Relaxed structures from a DFT study of CH2CHCHCO adsorbed on Rh(211)

They can include metastable forms and reference structures, such as a clean host or a free molecule. Learned potentials proposed many of the starting structures, and made any amorphous part.

A slab (C4H4ORh72), relaxed in rev-vdW-DF2 with the first 36 atoms held:
81
Lattice="10.4379 0 0 -2.0876 10.227 0 0 0 25" pbc="T T F"
Rh 9.394 0.852 6
Rh 7.307 2.557 6
Rh 5.219 4.261 6
Rh 3.131 5.966 6
Rh 1.044 7.67 6
Rh -1.044 9.375 6
Rh 3.479 0 6.778
Rh 1.392 1.704 6.778
Rh -0.696 3.409 6.778
Rh 7.654 5.114 6.778
Rh 5.567 6.818 6.778
Rh 3.479 8.523 6.778
Rh 5.915 0.852 7.556
Rh 3.827 2.557 7.556
Rh 1.74 4.261 7.556
Rh -0.348 5.966 7.556
Rh 8.002 7.67 7.556
Rh 5.915 9.375 7.556
Rh 0 0 8.334
Rh 8.35 1.704 8.334
Rh 6.263 3.409 8.334
Rh 4.175 5.114 8.334
Rh 2.088 6.818 8.334
Rh 0 8.523 8.334
Rh 2.436 0.852 9.112
Rh 0.348 2.557 9.112
Rh 8.698 4.261 9.112
Rh 6.611 5.966 9.112
Rh 4.523 7.67 9.112
Rh 2.436 9.375 9.112
Rh 6.959 0 9.89
Rh 4.871 1.704 9.89
Rh 2.783 3.409 9.89
Rh 0.696 5.114 9.89
Rh -1.392 6.818 9.89
Rh 6.959 8.523 9.89
Rh 9.387 0.842 10.649
Rh 7.295 2.546 10.646
Rh 1.035 7.66 10.649
Rh -1.058 9.361 10.649
Rh 5.201 4.246 10.663
Rh 3.129 5.944 10.668
Rh 1.37 1.681 11.4
Rh 9.725 3.383 11.397
Rh 7.637 5.091 11.388
Rh 5.543 6.784 11.407
Rh 3.469 8.489 11.411
Rh 1.374 10.209 11.394
Rh 5.911 0.858 12.168
Rh 3.814 2.571 12.195
Rh 1.742 4.262 12.188
Rh -0.331 5.954 12.193
Rh 8.001 7.666 12.173
Rh 5.899 9.362 12.181
Rh 8.334 1.701 13.027
Rh 6.269 3.414 13.029
Rh 2.062 6.826 12.998
Rh 0.001 8.521 13.028
Rh 8.343 10.225 13.023
Rh 4.174 5.137 13.276
Rh 2.419 0.81 13.696
Rh 0.303 2.52 13.692
Rh 8.683 4.244 13.696
Rh 6.662 5.961 13.693
Rh 2.419 9.381 13.689
Rh 4.535 7.717 13.76
Rh 6.932 0.005 14.418
Rh 4.84 1.652 14.403
Rh 9.018 6.795 14.408
Rh 6.965 8.517 14.414
Rh 2.712 3.286 14.459
Rh 0.625 5.06 14.463
C 4.016 5.572 15.18
O 4.176 6.734 15.625
C 3.467 4.464 15.999
H 1.756 6.703 16.192
C 1.267 5.734 16.338
C 2.093 4.564 16.443
H 4.189 3.886 16.587
H 0.394 5.765 16.999
H 1.734 3.748 17.078

A slab (C4H4ORh72), relaxed in rev-vdW-DF2 with the first 36 atoms held:
81
Lattice="10.4379 0 0 -2.0876 10.227 0 0 0 25" pbc="T T F"
Rh 9.394 0.852 6
Rh 7.307 2.557 6
Rh 5.219 4.261 6
Rh 3.131 5.966 6
Rh 1.044 7.67 6
Rh -1.044 9.375 6
Rh 3.479 0 6.778
Rh 1.392 1.704 6.778
Rh -0.696 3.409 6.778
Rh 7.654 5.114 6.778
Rh 5.567 6.818 6.778
Rh 3.479 8.523 6.778
Rh 5.915 0.852 7.556
Rh 3.827 2.557 7.556
Rh 1.74 4.261 7.556
Rh -0.348 5.966 7.556
Rh 8.002 7.67 7.556
Rh 5.915 9.375 7.556
Rh 0 0 8.334
Rh 8.35 1.704 8.334
Rh 6.263 3.409 8.334
Rh 4.175 5.114 8.334
Rh 2.088 6.818 8.334
Rh 0 8.523 8.334
Rh 2.436 0.852 9.112
Rh 0.348 2.557 9.112
Rh 8.698 4.261 9.112
Rh 6.611 5.966 9.112
Rh 4.523 7.67 9.112
Rh 2.436 9.375 9.112
Rh 6.959 0 9.89
Rh 4.871 1.704 9.89
Rh 2.783 3.409 9.89
Rh 0.696 5.114 9.89
Rh -1.392 6.818 9.89
Rh 6.959 8.523 9.89
Rh -1.047 9.37 10.646
Rh 9.384 0.84 10.651
Rh 7.288 2.545 10.671
Rh 5.219 4.244 10.67
Rh 3.123 5.953 10.655
Rh 1.029 7.656 10.653
Rh 1.372 1.684 11.396
Rh 9.72 3.385 11.391
Rh 7.628 5.086 11.407
Rh 5.551 6.788 11.398
Rh 3.461 8.499 11.398
Rh 1.374 10.203 11.398
Rh 5.912 0.86 12.185
Rh 3.835 2.558 12.171
Rh 1.747 4.261 12.181
Rh -0.355 5.962 12.174
Rh 7.997 7.669 12.168
Rh 5.914 9.369 12.171
Rh 8.345 1.706 13.03
Rh 4.157 5.109 13.014
Rh 2.085 6.806 13.034
Rh -0.009 8.519 13.033
Rh 8.335 10.22 13.04
Rh 6.252 3.414 13.269
Rh 2.4 0.811 13.69
Rh 0.335 2.541 13.698
Rh 8.731 4.25 13.686
Rh 4.508 7.669 13.691
Rh 2.419 9.341 13.699
Rh 6.612 5.969 13.792
Rh 4.774 1.619 14.443
Rh 2.727 3.31 14.444
Rh 0.665 5.081 14.413
Rh 9.047 6.8 14.416
Rh 6.925 8.503 14.423
Rh 4.836 10.174 14.405
C 6.206 3.721 15.43
C 6.195 5.228 15.57
H 7.185 3.332 15.755
C 5.069 2.985 16.03
C 3.774 3.628 16.233
H 3.773 4.726 16.303
O 5.939 5.865 16.565
H 5.348 2.192 16.748
H 3.142 3.152 16.994

A slab (C4H4ORh72), relaxed in rev-vdW-DF2 with the first 36 atoms held:
81
Lattice="10.4379 0 0 -2.0876 10.227 0 0 0 25" pbc="T T F"
Rh 9.394 0.852 6
Rh 7.307 2.557 6
Rh 5.219 4.261 6
Rh 3.131 5.966 6
Rh 1.044 7.67 6
Rh -1.044 9.375 6
Rh 3.479 0 6.778
Rh 1.392 1.704 6.778
Rh -0.696 3.409 6.778
Rh 7.654 5.114 6.778
Rh 5.567 6.818 6.778
Rh 3.479 8.523 6.778
Rh 5.915 0.852 7.556
Rh 3.827 2.557 7.556
Rh 1.74 4.261 7.556
Rh -0.348 5.966 7.556
Rh 8.002 7.67 7.556
Rh 5.915 9.375 7.556
Rh 0 0 8.334
Rh 8.35 1.704 8.334
Rh 6.263 3.409 8.334
Rh 4.175 5.114 8.334
Rh 2.088 6.818 8.334
Rh 0 8.523 8.334
Rh 2.436 0.852 9.112
Rh 0.348 2.557 9.112
Rh 8.698 4.261 9.112
Rh 6.611 5.966 9.112
Rh 4.523 7.67 9.112
Rh 2.436 9.375 9.112
Rh 6.959 0 9.89
Rh 4.871 1.704 9.89
Rh 2.783 3.409 9.89
Rh 0.696 5.114 9.89
Rh -1.392 6.818 9.89
Rh 6.959 8.523 9.89
Rh 9.381 0.838 10.652
Rh 7.29 2.541 10.653
Rh 5.208 4.246 10.656
Rh 3.123 5.951 10.655
Rh 1.035 7.651 10.654
Rh -1.054 9.358 10.659
Rh 1.38 1.69 11.392
Rh 9.72 3.391 11.399
Rh 7.634 5.096 11.402
Rh 5.557 6.797 11.407
Rh 3.468 8.498 11.4
Rh 1.38 10.202 11.397
Rh 5.938 0.832 12.214
Rh 3.835 2.552 12.178
Rh 1.733 4.269 12.182
Rh -0.367 5.98 12.203
Rh 8.005 7.672 12.194
Rh 5.927 9.368 12.199
Rh 0.008 0.009 13.015
Rh 8.359 1.701 13.024
Rh 6.266 3.399 13.037
Rh 4.179 5.116 13.044
Rh 2.085 6.82 13.039
Rh 0.002 8.527 13.031
Rh 2.428 0.847 13.691
Rh 0.348 2.546 13.692
Rh 8.691 4.242 13.698
Rh 6.61 5.929 13.701
Rh 4.498 7.653 13.691
Rh 2.423 9.368 13.694
Rh 4.819 1.671 14.417
Rh 2.752 3.365 14.413
Rh 0.676 5.052 14.413
Rh 6.9 0.022 14.467
Rh -1.367 6.769 14.489
Rh 6.918 8.504 14.503
H -1.285 9.001 16.229
C 6.411 9.215 16.21
C 8.635 8.055 16.408
C -1.022 6.875 16.591
C 7.218 8.113 16.642
O 5.533 9.993 16.582
H 0.047 7.001 16.783
H 8.954 6.008 17.075
H 6.717 7.267 17.129

A slab (C4H4ORh72), relaxed in rev-vdW-DF2 with the first 36 atoms held:
81
Lattice="10.4379 0 0 -2.0876 10.227 0 0 0 25" pbc="T T F"
Rh 9.394 0.852 6
Rh 7.307 2.557 6
Rh 5.219 4.261 6
Rh 3.131 5.966 6
Rh 1.044 7.67 6
Rh -1.044 9.375 6
Rh 3.479 0 6.778
Rh 1.392 1.704 6.778
Rh -0.696 3.409 6.778
Rh 7.654 5.114 6.778
Rh 5.567 6.818 6.778
Rh 3.479 8.523 6.778
Rh 5.915 0.852 7.556
Rh 3.827 2.557 7.556
Rh 1.74 4.261 7.556
Rh -0.348 5.966 7.556
Rh 8.002 7.67 7.556
Rh 5.915 9.375 7.556
Rh 0 0 8.334
Rh 8.35 1.704 8.334
Rh 6.263 3.409 8.334
Rh 4.175 5.114 8.334
Rh 2.088 6.818 8.334
Rh 0 8.523 8.334
Rh 2.436 0.852 9.112
Rh 0.348 2.557 9.112
Rh 8.698 4.261 9.112
Rh 6.611 5.966 9.112
Rh 4.523 7.67 9.112
Rh 2.436 9.375 9.112
Rh 6.959 0 9.89
Rh 4.871 1.704 9.89
Rh 2.783 3.409 9.89
Rh 0.696 5.114 9.89
Rh -1.392 6.818 9.89
Rh 6.959 8.523 9.89
Rh -1.063 9.361 10.649
Rh 9.387 0.833 10.651
Rh 7.294 2.54 10.652
Rh 5.203 4.243 10.654
Rh 3.118 5.951 10.651
Rh 1.017 7.665 10.683
Rh 1.366 1.668 11.409
Rh 9.72 3.386 11.399
Rh 7.631 5.092 11.393
Rh 5.546 6.797 11.402
Rh 3.457 8.502 11.396
Rh 1.376 10.207 11.402
Rh 5.937 0.837 12.206
Rh 3.84 2.554 12.182
Rh 1.738 4.258 12.172
Rh -0.35 5.96 12.18
Rh 8.003 7.663 12.164
Rh 5.906 9.373 12.173
Rh 8.367 1.697 12.989
Rh 6.279 3.4 13.03
Rh 4.17 5.114 13.026
Rh 2.073 6.816 13.033
Rh 0.024 8.55 13.066
Rh 0.034 0.008 13.182
Rh 2.479 0.896 13.705
Rh 0.344 2.586 13.703
Rh 8.698 4.28 13.697
Rh 6.583 5.917 13.69
Rh 4.465 7.65 13.688
Rh 2.463 9.374 13.702
Rh 4.856 1.684 14.421
Rh 2.761 3.398 14.418
Rh 0.677 5.072 14.419
Rh 8.988 6.737 14.446
Rh 6.825 8.387 14.435
Rh 7.005 0.039 14.521
C -1.862 9.466 15.034
O -0.814 8.68 15.235
H 9.015 1.434 15.633
C 8.638 0.466 15.995
C 7.524 9.604 16.025
C 7.365 0.435 16.613
H 6.891 1.38 16.889
H 7.605 8.996 16.937
H 4.971 9.788 17.197

A slab (C4H4ORh72), relaxed in rev-vdW-DF2 with the first 36 atoms held:
81
Lattice="10.4379 0 0 -2.0876 10.227 0 0 0 25" pbc="T T F"
Rh 9.394 0.852 6
Rh 7.307 2.557 6
Rh 5.219 4.261 6
Rh 3.131 5.966 6
Rh 1.044 7.67 6
Rh -1.044 9.375 6
Rh 3.479 0 6.778
Rh 1.392 1.704 6.778
Rh -0.696 3.409 6.778
Rh 7.654 5.114 6.778
Rh 5.567 6.818 6.778
Rh 3.479 8.523 6.778
Rh 5.915 0.852 7.556
Rh 3.827 2.557 7.556
Rh 1.74 4.261 7.556
Rh -0.348 5.966 7.556
Rh 8.002 7.67 7.556
Rh 5.915 9.375 7.556
Rh 0 0 8.334
Rh 8.35 1.704 8.334
Rh 6.263 3.409 8.334
Rh 4.175 5.114 8.334
Rh 2.088 6.818 8.334
Rh 0 8.523 8.334
Rh 2.436 0.852 9.112
Rh 0.348 2.557 9.112
Rh 8.698 4.261 9.112
Rh 6.611 5.966 9.112
Rh 4.523 7.67 9.112
Rh 2.436 9.375 9.112
Rh 6.959 0 9.89
Rh 4.871 1.704 9.89
Rh 2.783 3.409 9.89
Rh 0.696 5.114 9.89
Rh -1.392 6.818 9.89
Rh 6.959 8.523 9.89
Rh 9.385 0.85 10.647
Rh 7.301 2.551 10.647
Rh -1.053 9.364 10.647
Rh 5.208 4.255 10.651
Rh 3.119 5.955 10.661
Rh 1.042 7.654 10.657
Rh 1.373 1.678 11.395
Rh 9.724 3.387 11.392
Rh 7.63 5.095 11.4
Rh 5.53 6.805 11.431
Rh 3.463 8.489 11.426
Rh 1.38 10.192 11.409
Rh 5.907 0.838 12.175
Rh 3.829 2.557 12.168
Rh 1.727 4.26 12.177
Rh -0.351 5.955 12.175
Rh 8.008 7.663 12.164
Rh 5.907 9.367 12.171
Rh 8.343 1.699 13.036
Rh 6.263 3.41 13.038
Rh 4.166 5.1 13.002
Rh -0.022 8.546 13.01
Rh 8.344 10.224 13.027
Rh 2.066 6.803 13.167
Rh 2.423 0.861 13.691
Rh 0.328 2.542 13.69
Rh 8.667 4.224 13.689
Rh 6.643 5.958 13.692
Rh 2.423 9.405 13.78
Rh 4.558 7.637 13.87
Rh 6.984 0.019 14.415
Rh 4.832 1.712 14.414
Rh 2.745 3.357 14.407
Rh 9.017 6.81 14.442
Rh 6.989 8.508 14.404
Rh 0.65 4.973 14.476
C 1.452 7.42 14.959
O 0.4 6.917 15.562
C 2.273 8.402 15.653
H 3.664 5.949 15.789
C 4.297 6.841 15.844
C 3.691 8.124 15.893
H 5.253 6.698 16.353
H 4.223 8.92 16.438
H 1.76 9.006 16.415
